Relaxed structures from a DFT study of Te on S's site in free-standing monolayer 1T-PtS2

They can include metastable forms and reference structures, such as a clean host or a free molecule. Learned potentials proposed many of the starting structures, and made any amorphous part.

A slab (Pt25S49Te, charge -2, net moment 2 μB), relaxed in HSE06:
75
Lattice="17.6268 0 0 -8.8134 15.2653 0 0 0 18" pbc="T T F"
S 5.427 1.101 7.435
S 13.959 4.163 7.433
S 8.839 1.03 7.493
S 12.36 1.026 7.531
S 3.548 4.076 7.52
S 7.078 4.096 7.477
S 10.576 4.089 7.487
S -1.757 7.111 7.542
S 1.756 7.11 7.536
S 5.294 7.128 7.503
S 8.816 7.126 7.485
S 12.329 7.142 7.506
S -3.537 10.179 7.529
S -0.004 10.171 7.506
S 3.523 10.175 7.508
S 7.047 10.172 7.521
S 10.573 10.164 7.513
S -1.771 13.231 7.512
S 1.77 13.233 7.508
S -5.329 13.242 7.609
S 5.294 13.235 7.557
S 8.805 13.195 7.571
S 1.718 1.003 7.741
S 15.916 1.019 7.681
S 0.023 4.018 7.678
Pt 7.073 0.01 8.723
Pt 10.584 0.002 8.737
Pt 5.33 3.063 8.731
Pt 8.822 3.061 8.717
Pt 12.322 3.069 8.735
Pt 3.536 6.112 8.749
Pt 7.059 6.115 8.724
Pt 10.573 6.115 8.722
Pt 14.082 6.123 8.744
Pt 8.806 9.15 8.739
Pt -1.765 9.162 8.745
Pt 1.758 9.158 8.74
Pt 5.282 9.155 8.739
Pt -0.001 12.214 8.728
Pt 3.518 12.209 8.748
Pt 3.536 0.001 8.841
Pt 14.093 -0.001 8.805
Pt -0.001 6.104 8.797
Pt -5.292 9.165 8.754
Pt -3.527 12.221 8.762
Pt 7.035 12.191 8.785
Pt 10.564 12.182 8.805
Pt 1.823 3.072 8.889
Pt 15.856 3.057 8.86
Pt 8.8 15.19 8.926
S 8.813 5.092 9.945
S 7.076 2.033 9.951
S 10.567 2.028 9.966
S 3.64 2.053 10.023
S 14.042 2.056 9.996
S -1.807 5.128 9.997
S 1.8 5.149 10.029
S 5.307 5.104 9.967
S 12.321 5.102 9.957
S 7.038 8.143 9.971
S 10.568 8.14 9.964
S -3.52 8.16 9.988
S -0.001 8.168 9.98
S 3.522 8.152 9.97
S -5.272 11.192 10.004
S -1.748 11.198 9.964
S 1.752 11.192 9.961
S 5.258 11.173 9.988
S 8.79 11.153 10.004
S 0.011 14.238 9.961
S 3.497 14.226 9.993
S -3.47 14.261 9.97
S 6.987 14.18 10.063
S -7.169 14.084 10.18
Te 0.144 1.958 10.567

A slab (Pt25S49Te, charge +1, net moment 1 μB), relaxed in rev-vdW-DF2:
75
Lattice="17.756 0 0 -8.878 15.3771 0 0 0 18" pbc="T T F"
S 5.311 1.017 7.533
S 8.884 1.023 7.519
S 3.55 4.1 7.54
S 7.105 4.091 7.507
S 10.652 4.086 7.51
S 14.205 4.101 7.531
S -1.77 7.177 7.517
S 1.765 7.173 7.521
S 5.325 7.18 7.5
S 8.872 7.171 7.483
S 12.422 7.172 7.482
S 10.647 10.25 7.485
S -3.547 10.257 7.502
S 0.006 10.258 7.512
S 3.553 10.26 7.514
S 7.094 10.257 7.505
S -5.327 13.336 7.528
S -1.77 13.332 7.516
S 1.784 13.334 7.525
S 8.879 13.329 7.532
S 1.746 1.024 7.624
S 12.46 1.021 7.554
S -0.012 4.086 7.608
S 5.338 13.354 7.554
S 16.028 1.048 7.665
Pt 10.645 6.147 8.733
Pt 7.104 6.15 8.742
Pt 8.872 9.219 8.732
Pt 12.425 9.224 8.732
Pt 7.105 0 8.766
Pt 10.658 0.003 8.775
Pt 14.217 0.004 8.843
Pt 1.784 3.087 8.834
Pt 5.328 3.08 8.762
Pt 8.878 3.073 8.76
Pt 12.427 3.087 8.772
Pt -0.008 6.167 8.792
Pt 3.556 6.155 8.756
Pt 14.193 6.167 8.753
Pt -1.774 9.235 8.752
Pt 1.777 9.232 8.759
Pt 5.326 9.226 8.753
Pt -3.545 12.301 8.757
Pt 0.003 12.305 8.761
Pt 3.555 12.304 8.773
Pt 7.109 12.29 8.773
Pt 10.66 12.281 8.76
Pt -5.325 15.364 8.808
Pt -1.8 3.117 8.879
Pt 8.896 15.327 8.896
S 7.101 2.055 10.007
S 10.649 2.059 10.016
S 5.336 5.135 10
S 8.876 5.131 9.993
S 12.415 5.148 10
S 1.784 5.166 10.044
S -3.561 8.212 9.984
S -0.001 8.224 10.009
S 3.554 8.2 9.998
S 7.105 8.195 9.988
S 10.648 8.196 9.97
S 8.887 11.249 10.001
S -5.322 11.259 9.99
S -1.774 11.277 10.001
S 1.777 11.276 10.006
S 5.329 11.263 10.013
S -3.534 14.341 10.016
S 3.539 14.344 10.029
S 0.001 14.355 10.009
S 3.582 2.044 10.054
S 14.159 2.065 10.086
S -1.808 5.197 10.054
S -7.061 14.28 10.068
S 7.086 14.293 10.09
Te -0.009 2.043 10.518

A slab (Pt25S49Te), relaxed in rev-vdW-DF2:
75
Lattice="17.756 0 0 -8.878 15.3771 0 0 0 18" pbc="T T F"
S 8.878 1.02 7.525
S 3.561 4.106 7.535
S 7.103 4.099 7.508
S 10.653 4.099 7.508
S 14.195 4.106 7.535
S 5.325 7.177 7.508
S 8.878 7.176 7.493
S 12.431 7.178 7.508
S -3.547 10.254 7.525
S 0 10.251 7.534
S 3.547 10.254 7.525
S 7.1 10.251 7.507
S 10.656 10.251 7.507
S -1.776 13.327 7.534
S 1.776 13.327 7.534
S 8.878 13.315 7.535
S 5.313 1.02 7.557
S 12.443 1.019 7.557
S -1.764 7.167 7.557
S 1.764 7.167 7.558
S -5.329 13.342 7.557
S 5.329 13.342 7.557
S 1.747 1.042 7.677
S 16.009 1.042 7.677
S 0 4.067 7.679
Pt 7.106 6.153 8.747
Pt 10.65 6.153 8.747
Pt 8.878 9.222 8.746
Pt 7.105 -0.001 8.781
Pt 10.651 -0.001 8.781
Pt 5.343 3.079 8.782
Pt 8.878 3.077 8.758
Pt 12.413 3.079 8.782
Pt 0 6.159 8.838
Pt 3.563 6.163 8.782
Pt 14.193 6.163 8.782
Pt -1.776 9.23 8.781
Pt 1.776 9.23 8.782
Pt 5.329 9.225 8.758
Pt 12.428 9.225 8.758
Pt -3.549 12.3 8.781
Pt 0 12.302 8.778
Pt 3.549 12.3 8.781
Pt 7.098 12.285 8.781
Pt 10.658 12.286 8.781
Pt -5.32 15.373 8.837
Pt 5.32 15.373 8.837
Pt 1.824 3.103 8.9
Pt 15.932 3.103 8.899
Pt 8.877 15.321 8.898
S 7.118 2.054 10.02
S 10.638 2.054 10.02
S 5.347 5.137 10.012
S 8.878 5.131 9.995
S 12.409 5.137 10.012
S -3.562 8.213 10.02
S 0 8.227 10.042
S 3.562 8.213 10.02
S 7.107 8.199 9.994
S 10.649 8.199 9.995
S -5.322 11.262 10.02
S -1.775 11.277 10.023
S 1.775 11.277 10.023
S 5.322 11.262 10.02
S 8.878 11.253 10.011
S -3.529 14.339 10.041
S 3.529 14.339 10.041
S 0 14.351 10.023
S 3.62 2.056 10.083
S 14.136 2.056 10.083
S -1.815 5.182 10.083
S 1.815 5.182 10.084
S -7.074 14.29 10.082
S 7.074 14.29 10.082
Te 0 2.049 10.507

A slab (Pt25S49Te, charge -1, net moment 1 μB), relaxed in rev-vdW-DF2:
75
Lattice="17.756 0 0 -8.878 15.3771 0 0 0 18" pbc="T T F"
S 5.313 1.021 7.547
S 8.874 1.024 7.511
S 12.439 1.026 7.533
S 3.574 4.102 7.508
S 7.106 4.109 7.48
S 10.658 4.105 7.489
S 14.146 4.134 7.489
S -1.771 7.167 7.532
S 1.772 7.168 7.528
S 5.329 7.18 7.488
S 8.874 7.179 7.468
S 12.427 7.17 7.489
S 7.1 10.247 7.487
S 10.649 10.243 7.48
S -3.552 10.255 7.51
S -0.001 10.251 7.507
S 3.55 10.252 7.498
S -5.33 13.341 7.547
S -1.779 13.329 7.514
S 1.776 13.328 7.507
S 5.332 13.334 7.528
S 8.888 13.308 7.508
S 1.743 1.044 7.661
S 16.016 1.035 7.651
S 0.009 4.065 7.651
Pt 8.873 3.076 8.743
Pt 7.108 6.153 8.729
Pt 10.647 6.155 8.731
Pt -5.33 9.231 8.743
Pt 5.329 9.225 8.737
Pt 8.879 9.22 8.729
Pt 7.104 -0.001 8.767
Pt 10.652 -0.001 8.758
Pt 5.352 3.08 8.766
Pt 12.413 3.081 8.761
Pt 0.002 6.159 8.808
Pt 3.56 6.158 8.759
Pt 14.192 6.161 8.761
Pt -1.776 9.228 8.758
Pt 1.776 9.228 8.754
Pt -3.549 12.301 8.767
Pt 0 12.302 8.753
Pt 3.55 12.3 8.754
Pt 7.101 12.29 8.759
Pt 10.663 12.278 8.766
Pt -5.324 15.376 8.825
Pt 5.321 15.372 8.808
Pt 1.818 3.107 8.877
Pt 15.956 3.09 8.867
Pt 8.872 15.323 8.877
S 7.109 2.044 10.017
S 10.647 2.047 10.005
S 14.147 2.059 10.044
S 5.346 5.138 9.992
S 8.876 5.128 9.976
S 12.413 5.135 9.994
S -1.811 5.172 10.045
S -3.552 8.209 10.004
S 0 8.226 10.015
S 3.559 8.213 9.996
S 7.106 8.199 9.978
S 10.651 8.202 9.976
S -5.318 11.273 10.017
S -1.771 11.276 10.001
S 1.776 11.277 9.996
S 5.32 11.264 9.996
S 8.877 11.253 9.992
S -3.531 14.34 10.03
S 0.003 14.348 10.001
S 3.53 14.34 10.015
S 3.61 2.057 10.069
S 1.81 5.178 10.059
S -7.078 14.298 10.069
S 7.074 14.296 10.06
Te 0.051 2.018 10.532

A slab (Pt25S49Te, charge -2), relaxed in r2SCAN+rVV10:
75
Lattice="17.6178 0 0 -8.8089 15.2574 0 0 0 18" pbc="T T F"
S 13.937 4.159 7.405
S 8.805 1.016 7.511
S 12.348 1.018 7.524
S 3.563 4.063 7.507
S 7.068 4.091 7.47
S 10.581 4.08 7.476
S -1.755 7.106 7.524
S 1.765 7.109 7.53
S 5.294 7.125 7.495
S 8.802 7.124 7.473
S 12.328 7.106 7.476
S 10.562 10.142 7.47
S -3.524 10.176 7.511
S 0.005 10.17 7.504
S 3.525 10.171 7.5
S 7.048 10.161 7.495
S -1.763 13.224 7.512
S 1.766 13.219 7.504
S 5.296 13.226 7.53
S 8.833 13.192 7.507
S 5.268 1.014 7.563
S 15.905 1.021 7.648
S 0.022 4.024 7.648
S -5.291 13.24 7.563
S 1.734 1.033 7.671
Pt 8.802 3.048 8.744
Pt 12.32 3.061 8.745
Pt 7.052 6.104 8.737
Pt 10.568 6.105 8.726
Pt 14.08 6.109 8.745
Pt 8.811 9.15 8.737
Pt -5.286 9.162 8.744
Pt 5.291 9.151 8.745
Pt 3.523 0 8.844
Pt 10.573 0.002 8.753
Pt 14.094 -0.001 8.799
Pt -1.759 3.05 8.85
Pt 5.323 3.056 8.776
Pt 0.001 6.104 8.799
Pt 3.534 6.104 8.766
Pt -1.762 9.152 8.753
Pt 1.765 9.153 8.756
Pt -3.519 12.203 8.772
Pt 0.003 12.205 8.753
Pt 3.526 12.204 8.755
Pt 7.051 12.196 8.766
Pt 10.586 12.171 8.776
Pt -1.757 15.255 8.772
Pt 1.807 3.085 8.883
Pt 8.803 15.201 8.883
S 7.053 2.019 10.031
S 10.572 2.031 10.006
S 14.053 2.055 10.013
S -1.8 5.111 10.013
S 5.306 5.1 10.001
S 8.811 5.083 9.974
S 12.319 5.094 9.983
S -3.52 8.138 10.006
S 7.051 8.135 9.993
S 10.574 8.137 9.974
S 0 8.16 10.011
S 3.531 8.152 10.005
S -5.27 11.191 10.031
S -1.752 11.184 10.001
S 1.764 11.188 9.999
S 5.276 11.175 10.005
S 8.807 11.163 10.001
S -3.497 14.225 10.039
S 0.009 14.234 10.001
S 3.504 14.229 10.011
S 3.567 2.037 10.092
S 1.788 5.137 10.059
S -7.028 14.202 10.092
S 7.016 14.192 10.059
Te 0.154 1.945 10.595

A slab (Pt25S49Te, charge -2), relaxed in rev-vdW-DF2:
75
Lattice="17.756 0 0 -8.878 15.3771 0 0 0 18" pbc="T T F"
S 14.06 4.183 7.414
S 8.87 1.026 7.513
S 12.438 1.03 7.522
S 3.586 4.097 7.503
S 7.116 4.122 7.467
S 10.661 4.113 7.476
S -1.775 7.167 7.52
S 1.778 7.169 7.519
S 5.332 7.182 7.487
S 8.868 7.182 7.462
S 12.422 7.165 7.477
S 7.1 10.244 7.487
S 10.642 10.228 7.466
S -3.556 10.258 7.512
S 0 10.251 7.503
S 3.551 10.252 7.492
S -1.78 13.329 7.516
S 1.776 13.327 7.503
S 5.334 13.329 7.52
S 8.898 13.3 7.504
S 5.312 1.021 7.562
S 16.027 1.03 7.639
S 0.019 4.059 7.638
S -5.331 13.342 7.562
S 1.745 1.042 7.666
Pt 8.867 3.074 8.743
Pt 12.413 3.086 8.745
Pt 7.107 6.153 8.73
Pt 10.646 6.155 8.723
Pt 14.188 6.159 8.744
Pt -5.331 9.236 8.743
Pt 1.777 9.227 8.749
Pt 5.329 9.225 8.735
Pt 8.878 9.221 8.73
Pt 3.551 12.301 8.749
Pt 3.55 0 8.84
Pt 7.105 -0.001 8.774
Pt 10.653 0.002 8.752
Pt -1.773 3.075 8.843
Pt 5.362 3.081 8.772
Pt 0 6.155 8.791
Pt 3.558 6.154 8.756
Pt -1.778 9.226 8.752
Pt -3.549 12.3 8.774
Pt 0.001 12.301 8.753
Pt 7.103 12.294 8.757
Pt 10.666 12.269 8.772
Pt 5.324 15.375 8.793
Pt 1.816 3.108 8.873
Pt 8.87 15.324 8.873
S 7.102 2.037 10.033
S 10.655 2.046 10.004
S 14.164 2.071 10.009
S 5.345 5.142 9.995
S 8.875 5.126 9.969
S 12.416 5.134 9.983
S -1.813 5.151 10.007
S 1.803 5.175 10.05
S -3.547 8.202 10.002
S -0.001 8.222 10.005
S 3.556 8.213 9.993
S 7.105 8.2 9.983
S 10.652 8.203 9.97
S -5.316 11.283 10.032
S -1.767 11.271 10.001
S 1.776 11.276 9.994
S 5.318 11.267 9.993
S 8.874 11.252 9.995
S -3.53 14.34 10.042
S 0.008 14.347 10.001
S 3.533 14.342 10.006
S 3.594 2.055 10.084
S -7.085 14.312 10.085
S 7.073 14.304 10.052
Te 0.135 1.97 10.586
